Relaxed surfaces of BeZn2Te3 (Imm2)

Miller indices refer to the conventional cell with roughly a = 4.2 Å, b = 12.7 Å, c = 6.0 Å. A slab's termination, or an adsorbate's site, needn't be the most stable one. Unless it was free, the lattice is the bulk crystal's, which may come from another functional.

A (100) slab (5 Be, 15 Te and 10 Zn atoms), relaxed in r2SCAN:
30
Lattice="5.9891 0 0 0 12.6572 0 0 0 22.6854" pbc="T T F"
Te 4.543 1.964 6.934
Te 4.543 10.693 6.934
Te 4.298 6.329 7.09
Zn 5.63 4.194 7.645
Zn 5.63 8.463 7.645
Be 5.652 0 7.694
Zn 3.107 2.07 9.146
Zn 3.107 10.588 9.146
Te 1.675 4.304 9.233
Be 3.084 6.329 9.217
Te 1.675 8.354 9.233
Te 1.436 0 9.293
Be 0.059 0 11.343
Te 4.621 2.007 11.343
Zn 0.083 4.231 11.343
Te 4.419 6.329 11.343
Zn 0.083 8.426 11.343
Te 4.621 10.65 11.343
Te 1.436 0 13.393
Zn 3.107 2.07 13.539
Te 1.675 4.304 13.453
Be 3.084 6.329 13.469
Te 1.675 8.354 13.453
Zn 3.107 10.588 13.539
Be 5.652 0 14.992
Zn 5.63 4.194 15.041
Zn 5.63 8.463 15.041
Te 4.298 6.329 15.595
Te 4.543 1.964 15.751
Te 4.543 10.693 15.751

A (100) slab (8 Be, 24 Te and 16 Zn atoms), relaxed in r2SCAN with the first 12 atoms held:
48
Lattice="5.9891 0 0 0 12.6572 0 0 0 29.0045" pbc="T T F"
Te 1.308 0 13.449
Zn 2.968 2.073 13.449
Te 1.565 4.331 13.449
Be 2.964 6.329 13.449
Te 1.565 8.327 13.449
Zn 2.968 10.584 13.449
Be 5.959 0 15.555
Te 4.56 1.998 15.555
Zn 5.962 4.256 15.555
Te 4.303 6.329 15.555
Zn 5.962 8.401 15.555
Te 4.56 10.659 15.555
Te 4.456 1.958 6.927
Te 4.456 10.699 6.927
Te 4.202 6.329 7.104
Be 5.563 0 7.71
Zn 5.534 4.19 7.65
Zn 5.534 8.467 7.65
Zn 3.01 2.066 9.131
Zn 3.01 10.591 9.131
Te 1.579 4.301 9.24
Be 2.977 6.329 9.22
Te 1.579 8.357 9.24
Te 1.339 0 9.326
Te 4.53 2.01 11.322
Te 4.53 10.647 11.322
Be 5.939 0 11.388
Zn 5.967 4.241 11.353
Te 4.323 6.329 11.351
Zn 5.967 8.417 11.353
Be 2.945 6.329 17.617
Te 1.328 0 17.654
Zn 2.973 2.088 17.651
Te 1.535 4.319 17.683
Te 1.535 8.338 17.683
Zn 2.973 10.569 17.651
Te 4.334 6.329 19.678
Be 5.972 0 19.784
Te 4.573 2.028 19.765
Te 4.573 10.629 19.765
Zn 0.015 4.263 19.874
Zn 0.015 8.394 19.874
Be 2.568 6.329 21.295
Zn 2.54 2.139 21.354
Zn 2.54 10.518 21.354
Te 1.208 0 21.9
Te 1.462 4.371 22.077
Te 1.462 8.286 22.077
